Relaxed structures from a DFT study of Al on Si's site at the C core of the Lomer edge dislocation in SiC (F-43m)

They can include metastable forms and reference structures, such as a clean host or a free molecule. Learned potentials proposed many of the starting structures, and made any amorphous part.

The defect in the perfect supercell (AlC288Si287, net moment 1 μB), relaxed in r2SCAN:
576
Lattice="16.0065 -15.0911 0 16.0065 15.0911 0 0 0 12.3218" pbc="T T T"
C 16.007 -13.204 0
Si 17.785 -12.577 0
C 12.45 -10.687 0
C 17.783 -10.691 0
Si 14.228 -10.06 0
Si 19.562 -10.063 0
C 8.892 -8.173 0
C 14.227 -8.174 0
C 19.558 -8.178 0.002
Si 10.671 -7.545 0
Si 16.006 -7.546 0.001
Si 21.339 -7.547 -0.001
C 10.671 -5.658 0
C 16.005 -5.66 0.001
C 21.325 -5.661 0.011
Si 7.114 -5.03 -0.001
Si 12.45 -5.03 0
Si 17.784 -5.032 0.001
C 7.114 -3.144 0
C 12.45 -3.144 0
C 17.785 -3.145 0.001
C 23.121 -3.145 0.002
C 28.456 -3.142 0
Si 3.557 -2.515 -0.001
Si 8.893 -2.515 0
Si 14.229 -2.516 0
Si 19.566 -2.517 0.001
C 3.557 -0.629 0
C 8.893 -0.629 0
C 14.229 -0.63 0
C 19.564 -0.629 0.001
C 24.895 -0.612 0.01
C 30.236 -0.627 0
Si 0 0 0
Si 5.335 -0.001 0
Si 10.671 0 0
Si 16.008 -0.001 0
Si 21.344 -0.001 0
C 5.335 1.885 0
C 10.671 1.885 0
C 16.007 1.885 0
C 21.343 1.887 0.001
C 26.678 1.892 0.001
Si 7.114 2.514 0
Si 12.45 2.514 -0.001
Si 17.786 2.515 -0.001
Si 23.121 2.517 0.001
Si 28.457 2.518 -0.001
C 7.113 4.398 0
C 12.45 4.399 -0.001
C 17.786 4.401 -0.001
C 23.12 4.404 0
Si 19.564 5.031 -0.001
Si 24.899 5.032 0
C 8.891 6.914 0.001
C 14.229 6.916 -0.001
C 19.564 6.917 -0.001
Si 21.342 7.547 -0.001
Si 10.673 7.55 0.005
C 21.343 9.433 -0.001
Si 12.445 10.057 0.004
C 17.785 11.947 -0.001
C 10.714 9.4 0.079
Si 15.117 -12.576 1.54
C 15.116 -10.69 1.54
C 20.452 -10.691 1.54
Si 11.56 -10.06 1.54
Si 16.895 -10.062 1.54
C 11.56 -8.173 1.54
C 16.893 -8.175 1.541
C 22.23 -8.176 1.541
Si 8.004 -7.544 1.54
Si 13.339 -7.545 1.54
Si 18.672 -7.546 1.541
C 8.004 -5.658 1.54
C 13.338 -5.659 1.54
C 18.668 -5.66 1.544
C 24.008 -5.66 1.543
Si 9.782 -5.03 1.54
Si 15.117 -5.031 1.541
Si 20.447 -5.032 1.544
Si 25.796 -5.036 1.54
C 4.447 -3.144 1.54
C 9.782 -3.144 1.54
C 15.117 -3.145 1.541
C 20.452 -3.144 1.543
C 25.788 -3.143 1.542
Si 6.225 -2.515 1.54
Si 11.561 -2.516 1.54
Si 16.897 -2.516 1.54
Si 22.235 -2.517 1.538
Si 27.565 -2.516 1.537
C 0.89 -0.628 1.54
C 6.225 -0.629 1.54
C 11.561 -0.63 1.54
C 16.896 -0.63 1.541
C 22.231 -0.628 1.543
C 27.567 -0.627 1.54
Si 2.668 0 1.54
Si 8.003 -0.001 1.54
Si 13.339 -0.002 1.54
Si 18.676 -0.001 1.54
Si 24.009 0.006 1.543
Si 29.345 0 1.539
C 2.668 1.886 1.54
C 8.003 1.884 1.54
C 13.34 1.884 1.54
C 18.675 1.886 1.54
C 24.008 1.893 1.544
C 29.345 1.888 1.54
Si 4.446 2.515 1.54
Si 9.781 2.514 1.54
Si 15.118 2.514 1.539
Si 20.454 2.515 1.54
Si 25.788 2.518 1.541
C 9.782 4.398 1.54
C 15.118 4.4 1.539
C 20.453 4.402 1.54
C 25.788 4.405 1.541
Si 6.225 5.03 1.54
Si 11.561 5.024 1.541
Si 16.896 5.03 1.539
Si 22.232 5.032 1.54
C 11.566 6.902 1.549
C 16.897 6.916 1.539
C 22.232 6.918 1.54
Si 8.004 7.547 1.538
Si 13.339 7.545 1.539
Si 18.675 7.546 1.539
C 13.353 9.431 1.548
C 18.676 9.432 1.539
Si 15.123 10.062 1.54
Si 20.454 10.061 1.539
C 15.119 11.948 1.54
Si 16.896 12.577 1.539
C 16.006 -13.205 3.08
Si 17.785 -12.576 3.08
C 12.449 -10.689 3.08
C 17.784 -10.69 3.081
Si 14.228 -10.061 3.08
Si 19.563 -10.061 3.08
C 8.892 -8.173 3.08
C 14.227 -8.175 3.081
C 19.562 -8.175 3.081
Si 10.671 -7.545 3.08
Si 16.006 -7.546 3.081
Si 21.342 -7.546 3.08
C 10.671 -5.659 3.08
C 16.004 -5.66 3.082
C 21.34 -5.66 3.083
Si 7.115 -5.03 3.08
Si 12.449 -5.03 3.08
Si 17.783 -5.031 3.082
Si 23.122 -5.031 3.079
C 7.114 -3.144 3.08
C 12.45 -3.145 3.08
C 17.785 -3.145 3.082
C 23.12 -3.144 3.083
C 28.456 -3.144 3.081
Si 3.558 -2.514 3.08
Si 8.893 -2.515 3.08
Si 14.229 -2.516 3.08
Si 19.565 -2.516 3.081
Si 24.9 -2.516 3.078
C 3.557 -0.629 3.08
C 8.893 -0.63 3.08
C 14.229 -0.631 3.08
C 19.564 -0.629 3.082
C 24.898 -0.627 3.082
C 30.235 -0.628 3.08
Si 0 0 3.08
Si 5.336 0 3.08
Si 10.671 -0.001 3.08
Si 16.007 -0.001 3.08
Si 21.343 -0.001 3.081
Si 26.677 0 3.08
C 5.335 1.886 3.08
C 10.671 1.884 3.08
C 16.008 1.885 3.08
C 21.342 1.887 3.082
C 26.677 1.888 3.081
Si 7.114 2.515 3.08
Si 12.451 2.511 3.08
Si 17.786 2.515 3.08
Si 23.12 2.518 3.082
Si 28.456 2.515 3.08
C 7.114 4.401 3.081
C 12.453 4.395 3.082
C 17.786 4.401 3.079
C 23.12 4.405 3.081
Si 8.893 5.03 3.08
Si 14.229 5.028 3.079
Si 19.564 5.031 3.079
Si 24.899 5.032 3.08
C 8.892 6.915 3.081
C 14.232 6.914 3.081
C 19.565 6.917 3.079
Si 10.672 7.545 3.08
Si 16.009 7.546 3.079
Si 21.343 7.547 3.079
C 10.672 9.431 3.095
C 16.013 9.431 3.081
C 21.343 9.433 3.079
Si 12.45 10.06 3.079
Si 17.789 10.062 3.079
C 17.786 11.947 3.08
Si 14.227 12.576 3.079
Si 15.117 -12.576 4.62
C 15.117 -10.69 4.621
C 20.452 -10.69 4.621
Si 11.56 -10.06 4.62
Si 16.896 -10.061 4.621
C 11.559 -8.174 4.621
C 16.895 -8.175 4.621
C 22.231 -8.175 4.622
Si 8.003 -7.544 4.62
Si 13.338 -7.546 4.621
Si 18.674 -7.546 4.621
C 8.004 -5.658 4.62
C 13.337 -5.659 4.621
C 18.673 -5.66 4.622
C 24.008 -5.659 4.623
Si 9.782 -5.03 4.62
Si 15.116 -5.031 4.621
Si 20.453 -5.031 4.622
Si 25.788 -5.03 4.622
C 4.447 -3.143 4.62
C 9.782 -3.144 4.62
C 15.117 -3.145 4.621
C 20.453 -3.144 4.623
C 25.787 -3.143 4.622
Si 6.225 -2.515 4.62
Si 11.56 -2.516 4.621
Si 16.896 -2.516 4.621
Si 22.233 -2.517 4.622
Si 27.566 -2.516 4.621
C 0.889 -0.629 4.62
C 6.225 -0.629 4.62
C 11.561 -0.63 4.621
C 16.896 -0.629 4.621
C 22.231 -0.629 4.622
C 27.567 -0.628 4.621
Si 2.668 0 4.62
Si 8.004 0 4.62
Si 13.34 -0.003 4.62
Si 18.675 0 4.621
Si 24.011 0 4.621
Si 29.345 0 4.62
C 2.668 1.886 4.62
C 8.004 1.886 4.621
C 13.341 1.881 4.62
C 18.674 1.886 4.621
C 24.009 1.888 4.621
C 29.345 1.887 4.62
Si 4.446 2.515 4.621
Si 9.782 2.514 4.62
Si 15.118 2.513 4.62
Si 20.453 2.515 4.621
Si 25.788 2.516 4.621
C 9.783 4.4 4.621
C 15.12 4.399 4.62
C 20.453 4.402 4.621
C 25.788 4.403 4.621
Si 6.225 5.03 4.621
Si 11.562 5.027 4.619
Si 16.897 5.03 4.619
Si 22.231 5.033 4.62
C 11.563 6.912 4.621
C 16.899 6.915 4.619
C 22.231 6.919 4.62
Si 8.004 7.546 4.621
Si 13.34 7.545 4.618
Si 18.676 7.546 4.619
C 13.344 9.43 4.62
C 18.679 9.432 4.619
Si 15.12 10.061 4.619
Si 20.455 10.062 4.62
C 15.118 11.947 4.62
Si 16.896 12.576 4.62
C 16.006 -13.205 6.161
Si 17.785 -12.576 6.161
C 12.449 -10.689 6.161
C 17.785 -10.69 6.161
Si 14.228 -10.061 6.161
Si 19.564 -10.061 6.161
C 8.892 -8.173 6.16
C 14.227 -8.174 6.161
C 19.562 -8.175 6.161
Si 10.671 -7.545 6.161
Si 16.006 -7.546 6.161
Si 21.343 -7.546 6.162
C 10.671 -5.659 6.161
C 16.004 -5.66 6.161
C 21.341 -5.66 6.162
Si 7.115 -5.029 6.16
Si 12.449 -5.03 6.161
Si 17.783 -5.031 6.16
Si 23.123 -5.032 6.165
C 7.114 -3.144 6.16
C 12.45 -3.145 6.161
C 17.785 -3.145 6.162
C 23.121 -3.144 6.164
C 28.457 -3.144 6.161
Si 3.558 -2.514 6.16
Si 8.893 -2.515 6.161
Si 14.229 -2.516 6.161
Si 19.565 -2.516 6.162
Si 24.901 -2.516 6.165
C 3.557 -0.629 6.16
C 8.893 -0.63 6.161
C 14.229 -0.631 6.161
C 19.564 -0.629 6.162
C 24.899 -0.627 6.162
C 30.235 -0.628 6.161
Si 0 0 6.16
Si 5.336 0 6.161
Si 10.671 -0.001 6.161
Si 16.007 -0.001 6.161
Si 21.343 -0.001 6.162
Si 26.678 0 6.162
C 5.335 1.886 6.161
C 10.672 1.884 6.161
C 16.007 1.885 6.161
C 21.342 1.887 6.161
C 26.677 1.888 6.161
Si 7.114 2.515 6.161
Si 12.451 2.511 6.159
Si 17.786 2.515 6.161
Si 23.12 2.518 6.16
Si 28.456 2.515 6.161
C 7.114 4.401 6.161
C 12.453 4.394 6.158
C 17.786 4.401 6.161
C 23.12 4.404 6.16
Si 8.893 5.031 6.161
Si 14.229 5.028 6.158
Si 19.564 5.031 6.16
Si 24.899 5.032 6.16
C 8.893 6.916 6.161
C 14.232 6.913 6.158
C 19.565 6.917 6.16
Si 10.673 7.545 6.16
Si 16.009 7.546 6.158
Si 21.343 7.547 6.16
C 10.672 9.431 6.15
C 16.014 9.431 6.157
C 21.343 9.433 6.16
Si 12.451 10.059 6.159
Si 17.789 10.061 6.158
C 17.787 11.947 6.16
Si 14.227 12.575 6.161
Si 15.117 -12.576 7.701
C 15.116 -10.689 7.701
C 20.452 -10.691 7.701
Si 11.56 -10.059 7.701
Si 16.895 -10.062 7.701
C 11.56 -8.173 7.701
C 16.894 -8.175 7.701
C 22.23 -8.176 7.702
Si 8.003 -7.544 7.701
Si 13.339 -7.545 7.701
Si 18.673 -7.547 7.701
C 8.004 -5.658 7.701
C 13.338 -5.659 7.701
C 18.669 -5.66 7.7
C 24.011 -5.66 7.704
Si 9.782 -5.03 7.701
Si 15.117 -5.031 7.701
Si 20.449 -5.032 7.7
Si 25.801 -5.039 7.702
C 4.447 -3.144 7.701
C 9.782 -3.144 7.701
C 15.117 -3.145 7.702
C 20.453 -3.144 7.702
C 25.789 -3.144 7.704
Si 6.225 -2.515 7.701
Si 11.56 -2.516 7.701
Si 16.897 -2.516 7.702
Si 22.235 -2.517 7.705
Si 27.566 -2.517 7.704
C 0.89 -0.628 7.7
C 6.225 -0.629 7.701
C 11.561 -0.63 7.701
C 16.896 -0.63 7.702
C 22.231 -0.628 7.702
C 27.567 -0.627 7.702
Si 2.668 0 7.701
Si 8.003 0 7.701
Si 13.339 -0.001 7.701
Si 18.675 -0.001 7.702
Si 24.009 0.005 7.7
Si 29.345 0 7.702
C 2.668 1.886 7.701
C 8.003 1.885 7.701
C 13.34 1.884 7.701
C 18.675 1.886 7.702
C 24.008 1.893 7.699
C 29.345 1.888 7.701
Si 4.446 2.515 7.701
Si 9.782 2.515 7.701
Si 15.117 2.514 7.701
Si 20.454 2.515 7.701
Si 25.788 2.518 7.701
C 9.782 4.399 7.701
C 15.118 4.4 7.701
C 20.453 4.402 7.701
C 25.788 4.404 7.7
Si 6.225 5.03 7.702
Si 11.562 5.025 7.696
Si 16.896 5.031 7.7
Si 22.231 5.032 7.701
C 11.566 6.9 7.692
C 16.897 6.916 7.7
C 22.231 6.918 7.701
Si 8.004 7.547 7.704
Si 13.338 7.545 7.697
Si 18.675 7.546 7.7
C 13.356 9.431 7.692
C 18.676 9.432 7.7
Si 15.122 10.06 7.696
Si 20.454 10.062 7.7
C 15.119 11.948 7.7
Si 16.896 12.576 7.7
C 16.007 -13.204 9.241
Si 17.785 -12.577 9.241
C 12.45 -10.687 9.241
C 17.783 -10.691 9.241
Si 14.228 -10.06 9.241
Si 19.562 -10.063 9.242
C 8.892 -8.173 9.241
C 14.227 -8.174 9.241
C 19.559 -8.178 9.241
Si 10.671 -7.545 9.241
Si 16.006 -7.546 9.241
Si 21.339 -7.548 9.243
C 10.671 -5.658 9.241
C 16.005 -5.66 9.242
C 21.328 -5.662 9.236
Si 7.114 -5.03 9.241
Si 12.45 -5.03 9.241
Si 17.785 -5.031 9.242
C 7.114 -3.144 9.241
C 12.45 -3.144 9.242
C 17.785 -3.145 9.242
C 23.122 -3.145 9.244
C 28.456 -3.143 9.242
Si 3.557 -2.515 9.241
Si 8.893 -2.515 9.241
Si 14.229 -2.516 9.242
Si 19.566 -2.517 9.243
C 3.557 -0.629 9.241
C 8.893 -0.629 9.241
C 14.229 -0.63 9.242
C 19.564 -0.629 9.242
C 24.896 -0.613 9.235
C 30.236 -0.627 9.241
Si 0 0 9.241
Si 5.335 -0.001 9.241
Si 10.671 0 9.241
Si 16.007 -0.001 9.241
Si 21.344 -0.001 9.243
Si 26.678 0.004 9.242
C 5.335 1.885 9.241
C 10.671 1.885 9.241
C 16.007 1.885 9.242
C 21.343 1.887 9.242
C 26.678 1.892 9.241
Si 7.114 2.514 9.241
Si 12.45 2.514 9.241
Si 17.786 2.515 9.241
Si 23.121 2.517 9.241
Si 28.457 2.518 9.241
C 7.113 4.398 9.242
C 12.45 4.398 9.241
C 17.786 4.401 9.241
C 23.12 4.404 9.241
Si 8.892 5.033 9.242
Si 14.227 5.031 9.24
Si 19.564 5.031 9.241
Si 24.899 5.032 9.241
C 8.892 6.915 9.242
C 14.229 6.916 9.24
C 19.564 6.917 9.241
Si 16.005 7.547 9.24
Si 21.342 7.547 9.241
Si 10.675 7.553 9.229
C 10.714 9.401 9.172
C 16.009 9.432 9.24
C 21.343 9.433 9.241
Si 12.444 10.054 9.228
Si 17.785 10.061 9.24
C 17.786 11.947 9.241
Si 14.224 12.575 9.241
Si 23.117 -5.039 9.251
Si 24.906 -2.506 9.251
Si 15.119 -12.573 10.781
C 15.118 -10.687 10.781
C 20.448 -10.697 10.782
Si 11.561 -10.059 10.781
Si 16.896 -10.061 10.782
C 11.56 -8.173 10.781
C 16.894 -8.175 10.782
C 22.218 -8.192 10.783
Si 8.004 -7.544 10.781
Si 13.339 -7.545 10.782
Si 18.673 -7.547 10.782
Si 23.994 -7.541 10.781
C 8.004 -5.658 10.781
C 13.338 -5.659 10.782
C 18.67 -5.661 10.783
C 23.925 -5.694 10.787
Si 9.782 -5.03 10.781
Si 15.117 -5.031 10.782
Si 20.452 -5.033 10.783
Al 25.786 -5.027 10.775
C 4.447 -3.144 10.781
C 9.782 -3.144 10.781
C 15.118 -3.145 10.782
C 20.453 -3.145 10.783
C 25.791 -3.055 10.786
Si 6.225 -2.515 10.781
Si 11.561 -2.516 10.782
Si 16.897 -2.516 10.782
Si 22.236 -2.518 10.783
Si 27.556 -2.502 10.78
C 0.889 -0.629 10.781
C 6.225 -0.629 10.781
C 11.561 -0.63 10.782
C 16.897 -0.63 10.782
C 22.232 -0.628 10.783
C 27.578 -0.611 10.782
Si 2.667 -0.001 10.781
Si 8.003 0 10.781
Si 13.339 -0.001 10.781
Si 18.676 -0.001 10.782
Si 24.012 0.003 10.783
Si 29.348 0.007 10.781
C 2.666 1.884 10.781
C 8.003 1.885 10.781
C 13.34 1.884 10.781
C 18.675 1.886 10.782
C 24.009 1.892 10.782
C 29.349 1.894 10.781
Si 4.444 2.512 10.781
Si 9.781 2.516 10.781
Si 15.117 2.515 10.781
Si 20.454 2.515 10.781
Si 25.789 2.518 10.781
C 9.781 4.4 10.781
C 15.118 4.401 10.781
C 20.453 4.402 10.781
C 25.788 4.405 10.781
Si 6.219 5.024 10.782
Si 11.559 5.033 10.78
Si 16.895 5.031 10.78
Si 22.232 5.032 10.781
C 11.56 6.915 10.781
C 16.896 6.917 10.781
C 22.232 6.918 10.781
Si 13.334 7.548 10.779
Si 18.674 7.546 10.78
C 13.339 9.432 10.78
C 18.676 9.432 10.781
Si 15.113 10.061 10.779
Si 20.453 10.061 10.781
C 15.117 11.947 10.781
Si 16.894 12.576 10.78
Si 23.113 -5.039 12.314
Si 24.905 -2.505 12.313
Si 26.677 0.004 12.321
Si 8.891 5.032 12.321
Si 14.227 5.031 12.32
Si 16.006 7.546 12.32
C 16.009 9.432 12.32
Si 17.785 10.061 12.32
Si 14.225 12.576 12.32
